Relaxed structures: Pn-3m SiC2N4(110) on P31c Si3N4(10-10)

2 cells of SiC2N4(110) on 3 of Si3N4(10-10), with [1-10] along [1-213]; the film is strained by +3.5% and +1.0% in the plane and −3.1% along its normal. The learned potential PET-MAD placed the film on the substrate, for up to three pairs of terminations. DFT then relaxed up to 6 Å on each side of the interface, with the rest of the substrate held and the rest of the film rigid, and the same atoms of each slab alone.

The interface (32 C, 208 N and 124 Si atoms), relaxed in r2SCAN+rVV10:
364
Lattice="5.6136 7.7442 0 -11.2272 7.7442 0 0 0 51.2" pbc="T T F"
N -4.771 6.242 6.594
N 0.843 6.242 6.594
N -4.771 13.986 6.594
N -9.709 9.035 6.777
N -4.096 9.035 6.777
N 1.518 9.035 6.777
N -2.829 3.973 7.175
N 2.784 3.973 7.175
N -2.829 11.717 7.175
Si -10.549 7.752 7.285
Si -4.936 7.752 7.285
Si 0.678 7.752 7.285
Si -3.775 5.329 7.477
Si 1.839 5.329 7.477
Si -3.774 13.073 7.477
Si 1.753 2.566 7.786
Si -3.86 10.31 7.786
Si 1.753 10.31 7.786
Si -1.454 3.574 8.444
Si -7.068 11.318 8.444
Si -1.454 11.318 8.444
N 0.137 2.799 8.682
N -5.476 10.543 8.682
N 0.137 10.543 8.682
N -5.782 7.744 8.827
N -0.168 7.744 8.827
N 5.445 7.744 8.827
N -2.599 2.407 8.984
N -8.212 10.151 8.984
N -2.599 10.151 8.984
N -4.07 5.553 9.15
N 1.544 5.553 9.15
N -4.07 13.297 9.15
N -6.954 5.07 9.349
N -1.34 5.07 9.349
N -6.954 12.814 9.349
Si -5.631 6.179 9.604
Si -0.017 6.179 9.604
Si -5.631 13.924 9.604
Si -0.034 1.431 9.872
Si -5.647 9.175 9.872
Si -0.034 9.175 9.872
Si -2.817 5.232 10.268
Si 2.796 5.232 10.268
Si -2.817 12.976 10.268
Si -2.828 2.238 10.634
Si -8.442 9.982 10.634
Si -2.828 9.982 10.634
N -9.785 8.925 10.846
N -4.171 8.925 10.846
N 1.443 8.925 10.846
N -1.266 1.651 11.133
N -6.88 9.395 11.133
N -1.266 9.395 11.133
N -3.12 3.848 11.238
N 2.494 3.848 11.238
N -3.12 11.592 11.238
N -5.433 6.541 11.292
N 0.181 6.541 11.292
N -5.433 14.285 11.292
N -8.233 6.516 11.387
N -2.62 6.516 11.387
N 2.994 6.516 11.387
Si -9.64 7.454 11.748
Si -4.027 7.454 11.748
Si 1.587 7.454 11.748
Si -6.78 6.429 12.334
Si -1.166 6.429 12.334
Si 4.447 6.429 12.334
Si -1.166 1.629 12.877
Si -2.808 4.094 12.906
Si 2.806 4.094 12.906
Si -6.78 9.373 12.877
Si -1.166 9.373 12.877
Si -2.808 11.838 12.906
N -6.89 4.9 13.15
N -1.277 4.9 13.15
N -6.89 12.644 13.15
N -2.589 2.452 13.434
N -8.203 10.196 13.434
N -2.589 10.196 13.434
N 0.218 2.452 13.476
N -9.584 7.744 13.455
N -6.777 7.744 13.455
N -3.97 7.744 13.455
N -1.163 7.744 13.455
N 1.644 7.744 13.455
N 4.45 7.744 13.455
N -5.396 10.196 13.476
N 0.218 10.196 13.476
N -4.083 4.9 13.76
N 1.53 4.9 13.76
N -4.083 12.644 13.76
Si -5.615 4.094 14.005
Si -0.001 4.094 14.005
Si -9.587 9.373 14.033
Si -3.973 9.373 14.033
Si 1.64 9.373 14.033
Si -5.615 11.838 14.005
Si -3.973 6.429 14.577
Si 1.64 6.429 14.577
Si -3.973 14.173 14.577
Si -6.78 7.431 15.155
Si -1.166 7.431 15.155
Si 4.447 7.431 15.155
N -8.203 6.536 15.589
N -5.396 6.5 15.568
N -2.589 6.536 15.589
N 0.218 6.5 15.568
N 3.024 6.536 15.589
N -5.396 14.244 15.568
N -0.316 3.872 15.691
N -5.929 11.616 15.691
N -0.316 11.616 15.691
N -9.697 9.431 15.766
N -4.083 9.431 15.766
N 1.53 9.431 15.766
N -1.277 1.158 16.071
N -6.89 8.902 16.071
N -1.277 8.902 16.071
Si -0.001 2.301 16.342
Si -5.615 10.045 16.342
Si -0.001 10.045 16.342
Si -5.615 5.221 16.726
Si -0.001 5.221 16.726
Si -5.615 12.966 16.726
Si -8.422 9.093 16.891
Si -2.808 9.093 16.891
Si 2.806 9.093 16.891
Si -8.422 6.173 17.275
Si -2.808 6.173 17.275
Si 2.806 6.173 17.275
N -4.083 5.03 17.546
N 1.53 5.03 17.546
N -4.083 12.774 17.546
N -6.89 5.559 17.851
N -1.277 5.559 17.851
N -8.736 7.744 17.926
N -3.123 7.744 17.926
N 2.491 7.744 17.926
N -6.89 13.303 17.851
N -2.589 2.628 18.049
N 0.218 2.664 18.028
N -8.203 10.372 18.049
N -5.396 10.409 18.028
N -2.589 10.372 18.049
N 0.218 10.409 18.028
Si -3.973 3.558 18.462
Si 1.64 3.558 18.462
Si -3.973 11.303 18.462
Si -1.166 2.557 19.041
Si -6.78 10.301 19.041
Si -1.166 10.301 19.041
Si -6.78 5.501 19.584
Si -1.166 5.501 19.584
Si -8.422 7.966 19.612
Si -2.808 7.966 19.612
Si 2.806 7.966 19.612
Si -6.78 13.245 19.584
N -1.277 1.028 19.857
N -6.89 8.772 19.857
N -1.277 8.772 19.857
N -8.203 6.324 20.141
N -2.589 6.324 20.141
N 3.025 6.324 20.141
N -3.97 3.872 20.162
N -1.163 3.872 20.162
N 1.644 3.872 20.162
N -5.396 6.324 20.183
N 0.218 6.324 20.183
N -6.777 11.616 20.162
N -3.97 11.616 20.162
N -1.163 11.616 20.162
N -5.396 14.068 20.183
N -9.697 8.772 20.467
N -4.083 8.772 20.467
N 1.53 8.772 20.467
Si -0.001 0.222 20.711
Si -3.973 5.501 20.74
Si 1.64 5.501 20.74
Si -5.615 7.966 20.711
Si -0.001 7.966 20.711
Si -3.973 13.245 20.74
Si 1.596 2.568 21.28
Si -3.968 10.295 21.258
Si 1.645 10.31 21.303
Si -6.764 11.297 21.832
Si -1.175 11.259 21.839
Si -1.184 3.65 21.906
N -5.402 10.345 22.22
N 0.181 2.664 22.284
N -2.604 10.381 22.288
N 0.21 10.361 22.289
N -8.234 10.478 22.283
N -2.607 2.754 22.35
N -5.911 7.688 22.374
N -0.249 7.747 22.426
N 5.26 7.773 22.413
N -4.016 5.528 22.464
N 1.499 5.468 22.476
N -4.108 13.329 22.488
N -6.912 5.004 22.67
N -6.841 12.74 22.746
N -1.272 5.098 22.911
Si -5.587 6.072 22.943
Si -5.647 13.956 23.092
Si 0.05 6.204 23.161
Si -5.616 9.064 23.333
Si -0.071 1.403 23.461
Si 2.831 5.117 23.506
Si 0.034 9.09 23.474
Si -2.769 13.01 23.544
Si -2.82 5.325 23.777
Si -8.429 10.024 23.929
Si -2.852 10.055 23.966
Si -2.797 2.467 24.052
N -9.717 8.935 24.165
N -4.152 8.931 24.254
N 1.564 9.029 24.317
N -6.902 9.391 24.416
N 3.075 6.441 24.472
N -5.319 6.188 24.592
N -8.078 6.616 24.567
N -1.299 9.452 24.566
N -3.088 11.662 24.624
N -1.28 1.814 24.657
N 2.68 3.837 24.725
N -3.06 3.96 24.843
N 0.331 6.718 24.833
N -5.434 14.374 24.824
N -2.652 6.702 24.923
Si -9.487 7.444 25.016
Si -4.248 7.42 25.148
Si 1.908 7.525 25.096
Si -6.651 6.388 25.667
Si 4.238 6.575 25.727
Si -1.082 6.52 25.891
Si -6.636 9.144 26.076
Si -7.713 11.605 26.2
Si -2.436 11.773 26.22
N -5.685 7.806 26.318
Si -1.506 9.295 26.255
Si -1.537 1.469 26.386
N 3.117 7.799 26.404
Si -2.532 4.254 26.543
N -9.107 7.925 26.646
N -1.128 5.101 26.659
N -7.105 5.223 26.731
N -6.894 12.935 26.821
N -0.996 7.903 27.001
C -10.205 8.353 26.984
N -7.454 10.205 26.971
N -2.546 10.304 26.96
N -0.127 0.884 27.181
N -2.138 2.728 27.328
N -3.921 4.929 27.341
C -4.611 5.631 28.039
N -4.464 13.355 28.242
Si -6.061 12.803 28.433
N -5.306 6.372 28.694
C -3.477 13.887 28.736
Si -0.867 7.903 28.753
Si -1.756 2.725 29.039
N -8.118 6.708 29.149
N 0.51 8.797 29.116
N -5.994 11.251 29.095
C -6.191 10.06 29.221
N -0.698 6.372 29.424
N -6.365 8.88 29.377
C 1.625 9.106 29.429
C -1.318 5.333 29.473
N 4.298 6.078 29.462
Si -6.522 7.196 29.511
N -2.211 8.647 29.462
N -0.211 2.226 29.579
N -1.93 4.305 29.634
N 2.736 9.434 29.79
C 3.501 6.138 30.375
C -2.559 9.358 30.378
C 0.531 1.837 30.453
N -6.258 6.777 31.155
N -4.312 5.343 31.325
C -5.285 6.06 31.281
N 2.692 6.22 31.257
N -9.88 9.198 31.26
N -2.946 10.091 31.25
N -3.44 3.087 32.685
Si -3.512 4.776 32.682
N -1.879 5.261 32.698
C -0.78 5.762 32.69
N 0.317 6.263 32.687
Si 1.946 6.753 32.679
N -9.054 6.959 32.685
N 1.889 8.44 32.677
Si -9.126 8.648 32.682
N -7.493 9.133 32.698
C -6.393 9.634 32.69
C 2.026 9.636 32.69
N -5.296 10.136 32.687
Si -3.668 10.625 32.679
N -3.724 12.312 32.677
C -3.588 13.508 32.69
N -4.424 5.364 33.977
N 2.83 6.194 33.999
N -10.038 9.236 33.977
N -2.783 10.066 33.999
C 0.609 1.903 34.946
C -5.005 5.775 34.946
C 3.434 5.761 34.943
C -2.179 9.633 34.943
N 0.026 2.302 35.914
N -5.587 6.174 35.914
N -1.577 9.215 35.902
N -7.191 13.087 35.902
N -2.49 2.391 37.235
Si -0.861 2.881 37.227
N -0.918 4.568 37.225
C -0.781 5.764 37.238
N -8.103 6.263 37.235
Si -6.474 6.753 37.227
N -0.633 6.959 37.233
N -6.531 8.44 37.225
Si -0.706 8.648 37.23
N 0.928 9.133 37.246
C -6.395 9.636 37.238
C 2.027 9.634 37.237
N -6.247 10.831 37.233
Si -6.319 12.52 37.23
N -4.686 13.005 37.246
C -3.586 13.506 37.237
N 0.024 2.322 38.546
N -5.59 6.194 38.546
N -1.618 9.236 38.525
N -7.231 13.108 38.525
C 3.219 6.097 39.068
C -2.395 9.97 39.068
C 0.589 1.557 39.235
C -5.024 5.429 39.235
N 2.401 6.824 39.579
N -3.213 10.696 39.579
N -4.48 4.572 39.936
N -10.094 8.444 39.936
N -2.128 6.055 40.527
N -7.742 9.927 40.527
Si -2.93 4.634 40.565
Si -8.543 8.506 40.565
C -0.968 6.465 40.753
C -6.581 10.338 40.753
N 0.076 6.969 40.928
N -5.538 10.841 40.928
Si 1.79 7.153 41.117
Si -3.824 11.025 41.117
C -3.058 2.172 41.259
N -2.4 3.249 41.26
C -8.671 6.044 41.259
N -8.013 7.121 41.26
N 1.994 8.887 41.258
N -3.62 12.759 41.258
N 2.446 6.307 42.318
N -3.168 10.179 42.318
C 2.761 5.949 43.486
C -2.852 9.821 43.486
N 3.078 5.596 44.564
N -2.535 9.468 44.564

The strained slab of Pn-3m SiC2N4(110) alone (32 C, 64 N and 16 Si atoms), relaxed in r2SCAN+rVV10:
112
Lattice="5.6136 7.7442 0 -11.2272 7.7442 0 0 0 30.24" pbc="T T F"
N -0.512 1.25 6.657
C 5.386 7.817 6.729
N -1.659 7.95 6.738
N -4.079 7.793 6.794
C -2.869 7.873 6.804
N -5.558 14.38 6.753
N -0.831 3.845 7.51
N -6.729 7.413 7.463
N 0.909 8.569 7.561
N -4.659 11.924 7.628
C -0.509 4.959 7.834
C -7.772 6.937 7.843
Si -1.047 2.234 7.949
C 1.935 9.091 7.923
C -5.048 10.827 7.947
Si -0.488 7.715 7.957
Si -5.27 8.076 7.98
Si -4.74 13.559 8.008
N -0.145 6.072 8.129
N -8.81 6.451 8.208
N -2.672 1.913 8.276
N -5.443 9.731 8.254
N -0.138 1.889 9.34
N -4.802 7.361 9.447
N -1.108 8.292 9.432
N -5.585 13.771 9.466
C 0.959 1.764 9.831
C -4.164 6.433 9.881
C -1.662 9.27 9.879
C -6.699 13.945 9.899
N -3.54 5.494 10.316
N 3.411 6.356 10.336
N -9.17 9.395 10.327
N -2.212 10.247 10.326
C -2.876 2.08 11.747
N -2.728 3.275 11.743
Si -2.8 4.964 11.74
C -8.49 5.952 11.747
C -0.068 5.95 11.747
N 1.029 6.451 11.745
Si 2.658 6.941 11.736
N -8.342 7.147 11.743
N 2.601 8.628 11.734
Si -8.414 8.836 11.74
C -5.681 9.822 11.747
N -4.585 10.323 11.745
Si -2.956 10.813 11.736
N -3.013 12.5 11.734
N -1.167 5.448 11.755
N -6.781 9.32 11.755
N -3.712 5.552 13.035
N -9.326 9.424 13.035
N 3.542 6.382 13.056
N -2.071 10.254 13.056
C 1.321 2.091 14.003
C 4.146 5.949 14
C -4.293 5.963 14.003
C -1.467 9.821 14
N 0.738 2.49 14.972
N -4.875 6.362 14.972
N -0.865 9.403 14.959
N -6.479 13.275 14.959
C -2.874 2.078 16.294
N -1.778 2.579 16.292
Si -0.149 3.069 16.284
N -0.206 4.756 16.282
C -8.488 5.95 16.294
C -0.069 5.952 16.295
N -7.391 6.451 16.292
Si -5.762 6.941 16.284
N 0.078 7.147 16.29
N -5.819 8.628 16.282
Si 0.006 8.836 16.287
N 1.64 9.32 16.303
C -5.683 9.824 16.295
N -5.535 11.019 16.29
Si -5.607 12.708 16.287
N -3.974 13.193 16.303
N 0.736 2.51 17.604
N -4.878 6.382 17.604
N -0.906 9.424 17.582
N -6.519 13.296 17.582
C 3.931 6.285 18.125
C -1.683 10.157 18.125
C -4.312 5.617 18.292
C -9.926 9.489 18.292
N 3.113 7.011 18.636
N -2.501 10.883 18.636
N -3.768 4.76 18.993
N -9.382 8.632 18.993
Si -2.218 4.822 19.622
N -1.417 6.243 19.584
Si -7.832 8.694 19.622
N -7.03 10.115 19.584
C -0.256 6.653 19.811
C -5.869 10.525 19.811
N 0.788 7.157 19.986
N -4.826 11.029 19.986
Si 2.502 7.341 20.174
Si -3.112 11.213 20.174
C -2.346 2.36 20.317
N -1.688 3.437 20.318
C -7.959 6.232 20.317
N -7.301 7.309 20.318
N 2.706 9.074 20.315
N -2.908 12.946 20.315
N 3.158 6.495 21.375
N -2.456 10.367 21.375
C 3.473 6.137 22.543
C -2.14 10.009 22.543
N 3.79 5.784 23.622
N -1.823 9.656 23.622

The interface (32 C, 208 N and 124 Si atoms), relaxed in r2SCAN+rVV10:
364
Lattice="5.6136 7.7442 0 -11.2272 7.7442 0 0 0 53.76" pbc="T T F"
Si -0.043 0.753 7.226
Si -5.657 8.497 7.226
Si -0.043 8.497 7.226
N -9.63 8.797 7.368
N -4.016 8.797 7.368
N 1.598 8.797 7.368
N -3.425 3.832 7.503
N 2.188 3.832 7.503
N -3.425 11.576 7.503
N -1.338 1.631 7.698
N -5.534 6.882 7.718
N 0.08 6.882 7.718
N -6.952 9.376 7.698
N -1.338 9.376 7.698
N -5.534 14.626 7.718
Si -2.974 2.337 7.85
Si -8.588 10.081 7.85
Si -2.974 10.081 7.85
N -8.276 6.314 8.075
N -2.663 6.314 8.075
N 2.951 6.314 8.075
Si -9.547 7.311 8.328
Si -3.933 7.311 8.328
Si 1.681 7.311 8.328
Si -2.955 4.718 8.818
Si 2.659 4.718 8.818
Si -6.773 6.425 8.837
Si -1.159 6.425 8.837
Si 4.455 6.425 8.837
Si -2.955 12.462 8.818
Si -1.208 1.581 9.516
N -6.881 4.861 9.514
N -1.267 4.861 9.514
Si -6.821 9.325 9.516
Si -1.208 9.325 9.516
N -6.881 12.605 9.514
N -2.721 2.305 9.667
N -8.334 10.049 9.667
N -2.721 10.049 9.667
N 0.167 2.429 10.005
N -9.642 7.73 9.998
N -6.766 7.704 10.011
N -4.028 7.73 9.998
N -1.152 7.704 10.011
N 1.585 7.73 9.998
N 4.462 7.704 10.011
N -5.447 10.174 10.005
N 0.167 10.174 10.005
N -4.146 4.974 10.131
N 1.467 4.974 10.131
N -4.146 12.718 10.131
Si -5.645 4.106 10.443
Si -0.031 4.106 10.443
Si -5.645 11.85 10.443
Si -9.627 9.355 10.529
Si -4.014 9.355 10.529
Si 1.6 9.356 10.529
Si -3.997 6.413 11.082
Si 1.617 6.413 11.082
Si -3.997 14.157 11.082
Si -6.785 7.4 11.684
Si -1.172 7.4 11.684
Si 4.442 7.4 11.684
N -8.209 6.502 12.08
N -5.39 6.506 12.103
N -2.595 6.502 12.08
N 0.223 6.506 12.103
N 3.018 6.502 12.08
N -5.39 14.25 12.103
N -0.316 3.872 12.175
N -5.929 11.616 12.175
N -0.316 11.616 12.175
N -9.697 9.431 12.251
N -4.083 9.431 12.251
N 1.53 9.431 12.251
N -1.277 1.158 12.556
N -6.89 8.902 12.556
N -1.277 8.902 12.556
Si -0.001 2.301 12.826
Si -5.615 10.045 12.826
Si -0.001 10.045 12.826
Si -5.615 5.221 13.21
Si -0.001 5.221 13.21
Si -5.615 12.966 13.21
Si -8.422 9.093 13.376
Si -2.808 9.093 13.376
Si 2.806 9.093 13.376
Si -8.422 6.173 13.76
Si -2.808 6.173 13.76
Si 2.806 6.173 13.76
N -4.083 5.03 14.03
N 1.53 5.03 14.03
N -4.083 12.774 14.03
N -6.89 5.559 14.335
N -1.277 5.559 14.335
N -6.89 13.303 14.335
N -8.736 7.744 14.411
N -3.123 7.744 14.411
N 2.491 7.744 14.411
N -2.589 2.628 14.533
N 0.218 2.664 14.512
N -8.203 10.372 14.533
N -5.396 10.409 14.512
N -2.589 10.372 14.533
N 0.218 10.409 14.512
Si -3.973 3.558 14.947
Si 1.64 3.558 14.947
Si -3.973 11.303 14.947
Si -1.166 2.557 15.525
Si -6.78 10.301 15.525
Si -1.166 10.301 15.525
Si -6.78 5.501 16.068
Si -1.166 5.501 16.068
Si -8.422 7.966 16.097
Si -2.808 7.966 16.097
Si 2.806 7.966 16.097
Si -6.78 13.245 16.068
N -1.277 1.028 16.341
N -6.89 8.772 16.341
N -1.277 8.772 16.341
N -3.97 3.872 16.646
N -1.163 3.872 16.646
N 1.644 3.872 16.646
N -8.203 6.324 16.625
N -2.589 6.324 16.625
N 3.025 6.324 16.625
N -6.777 11.616 16.646
N -3.97 11.616 16.646
N -1.163 11.616 16.646
N -5.396 6.324 16.667
N 0.218 6.324 16.667
N -5.396 14.068 16.667
N -9.697 8.772 16.951
N -4.083 8.772 16.951
N 1.53 8.772 16.951
Si -0.001 0.222 17.196
Si -3.973 5.501 17.224
Si 1.64 5.501 17.224
Si -5.615 7.966 17.196
Si -0.001 7.966 17.196
Si -3.973 13.245 17.224
Si 1.64 2.557 17.768
Si -3.973 10.301 17.768
Si 1.64 10.301 17.768
Si -1.166 3.558 18.346
Si -6.78 11.303 18.346
Si -1.166 11.303 18.346
N 0.218 2.628 18.759
N -2.589 2.664 18.78
N -8.203 10.409 18.78
N -5.396 10.372 18.759
N -2.589 10.409 18.78
N 0.218 10.372 18.759
N -5.929 7.744 18.882
N -0.316 7.744 18.882
N 5.298 7.744 18.882
N -4.083 5.559 18.957
N 1.53 5.559 18.957
N -4.083 13.303 18.957
N -6.89 5.03 19.262
N -1.277 5.03 19.262
N -6.89 12.774 19.262
Si -5.615 6.173 19.533
Si -0.001 6.173 19.533
Si -5.615 13.917 19.533
Si -0.001 1.349 19.917
Si -5.615 9.093 19.917
Si -0.001 9.093 19.917
Si -2.808 5.221 20.082
Si 2.806 5.221 20.082
Si -2.808 12.966 20.082
Si -2.808 2.301 20.466
Si -8.422 10.045 20.466
Si -2.808 10.045 20.466
N -9.697 8.902 20.737
N -4.083 8.902 20.737
N 1.53 8.902 20.737
N -6.869 9.463 21.047
N -1.258 9.456 21.05
N -1.251 1.723 21.05
N -3.109 3.884 21.143
N 2.511 3.882 21.145
N -3.105 11.625 21.149
N -8.198 6.51 21.194
N -5.403 6.511 21.215
N -2.581 6.51 21.198
N 0.21 6.511 21.214
N 3.034 6.512 21.19
N -5.403 14.259 21.216
Si -9.591 7.409 21.627
Si -3.977 7.404 21.617
Si 1.639 7.402 21.618
Si -6.807 6.418 22.217
Si -1.187 6.416 22.22
Si 4.423 6.423 22.221
Si -1.185 1.631 22.783
Si -6.82 9.364 22.774
Si -1.189 9.368 22.779
Si -2.831 4.104 22.863
Si 2.791 4.103 22.864
Si -2.834 11.859 22.87
N -6.947 4.974 23.168
N -1.328 4.968 23.167
N -6.946 12.722 23.167
N -2.622 2.44 23.288
N -9.56 7.709 23.3
N -6.844 7.736 23.299
N -3.955 7.717 23.292
N -1.219 7.731 23.314
N 1.667 7.693 23.293
N 4.382 7.742 23.309
N -8.24 10.183 23.302
N -2.627 10.184 23.304
N 0.113 10.043 23.642
N 0.111 2.295 23.678
N -5.523 10.05 23.654
N -4.062 4.88 23.79
N 1.56 4.869 23.789
Si -3.996 9.34 23.806
Si 1.651 9.313 23.833
N -4.064 12.622 23.8
Si -9.573 9.318 23.88
Si -0.108 4.688 24.433
Si -5.748 4.724 24.456
Si -3.975 6.449 24.476
Si 1.675 6.436 24.503
Si -5.746 12.479 24.459
Si -3.949 14.196 24.506
Si -6.797 7.344 24.994
Si -1.121 7.306 24.989
Si 4.439 7.347 25.008
N -5.501 6.321 25.204
N 0.137 6.277 25.227
N -5.497 14.068 25.207
Si -0.112 2.249 25.506
Si -5.793 10.041 25.463
Si -0.078 10.041 25.46
N -8.344 6.878 25.617
N -2.732 6.903 25.593
N 2.879 6.886 25.623
N -9.709 9.342 25.637
N -4.128 9.404 25.627
N 1.521 9.353 25.576
N -0.58 3.797 25.77
N -6.208 11.578 25.788
N -0.573 11.557 25.784
N -6.845 8.802 25.941
N -1.188 8.803 25.948
N -1.23 1.052 25.971
Si -2.83 8.526 26.081
Si 2.728 8.468 26.341
Si -8.485 8.447 26.387
N 2.394 8.511 28.039
N -8.62 8.344 28.116
C -7.863 7.694 28.809
C 2.959 8.959 28.985
N -7.162 7.059 29.557
N -2.121 1.683 29.993
N -5.652 4.871 30.392
N -4.591 7.422 30.523
C -3.43 7.761 30.548
N -2.284 8.145 30.535
N -0.443 10.234 30.509
C -0.274 11.43 30.47
Si -5.989 6.497 30.61
N 3.074 4.727 30.711
C 3.561 5.846 30.912
N 0.403 0.972 31.009
C -9.77 9.251 31.041
N 3.996 6.922 31.123
N -8.632 9.702 31.122
Si -7.649 10.982 31.148
Si 4.319 8.601 31.169
Si -1.138 9.01 31.518
N -6.132 10.775 31.692
N 0.181 7.879 31.792
N -6.643 6.717 32.197
C -5.298 10.464 32.526
C 0.677 7.114 32.574
N -1.689 1.456 32.698
C -7.678 6.96 32.758
C -2.399 2.391 33.006
N -3.08 3.33 33.328
N 1.215 6.285 33.292
N -8.731 7.188 33.324
N -4.434 10.222 33.303
C 1.851 2.908 34.733
Si -3.838 3.896 34.725
N 1.988 4.104 34.719
N -3.91 5.585 34.728
Si 1.931 5.791 34.721
N 3.56 6.281 34.73
C -3.762 6.781 34.733
C 4.656 6.782 34.732
Si -9.452 7.768 34.725
N -3.626 7.977 34.719
N -9.524 9.457 34.728
Si -3.683 9.663 34.721
N -2.054 10.153 34.73
C -0.957 10.654 34.732
N 0.142 11.156 34.741
N -5.471 15.028 34.741
N -2.926 3.308 36.02
N 1.046 6.35 36.041
N -8.54 7.18 36.02
N -4.567 10.222 36.041
C -2.346 2.897 36.988
C -7.96 6.769 36.988
C 0.443 6.783 36.986
C -5.171 10.655 36.986
N -0.16 7.202 37.944
N -5.773 11.074 37.944
N -1.763 2.498 37.957
N -7.377 6.37 37.957
Si -0.876 1.919 39.269
N 0.753 2.409 39.278
C 1.85 2.91 39.28
Si -6.49 5.791 39.269
N -4.861 6.281 39.278
C -3.764 6.782 39.28
C 4.658 6.781 39.281
N -2.664 7.284 39.288
Si -1.031 7.768 39.273
N 4.795 7.977 39.267
N -1.103 9.457 39.276
C -0.956 10.652 39.281
N -8.278 11.156 39.288
Si -6.645 11.64 39.273
N -0.819 11.849 39.267
N -6.717 13.329 39.276
N -1.76 2.478 40.589
N -7.374 6.35 40.589
N -0.119 7.18 40.568
N -5.733 11.052 40.568
C 0.658 6.447 41.111
C -4.956 10.319 41.111
C -2.326 3.243 41.277
C -7.94 7.115 41.277
N 1.476 5.721 41.622
N -4.138 9.593 41.622
N -2.87 4.1 41.978
N -8.484 7.973 41.978
Si -4.421 4.038 42.608
Si -10.034 7.91 42.608
N 0.392 10.362 42.57
N -5.222 14.234 42.57
C -0.769 9.951 42.796
C -6.383 13.823 42.796
N 3.801 5.575 42.971
N -1.813 9.447 42.971
Si 2.087 5.392 43.16
Si -3.527 9.264 43.16
N 0.663 1.551 43.303
C 1.321 2.628 43.302
N 1.883 3.658 43.301
N -4.951 5.423 43.303
C -4.293 6.5 43.302
N -3.731 7.53 43.301
N 1.431 6.238 44.36
N -4.182 10.11 44.36
C 1.115 6.595 45.529
C -4.498 10.467 45.529
N 0.798 6.948 46.607
N -4.815 10.82 46.607
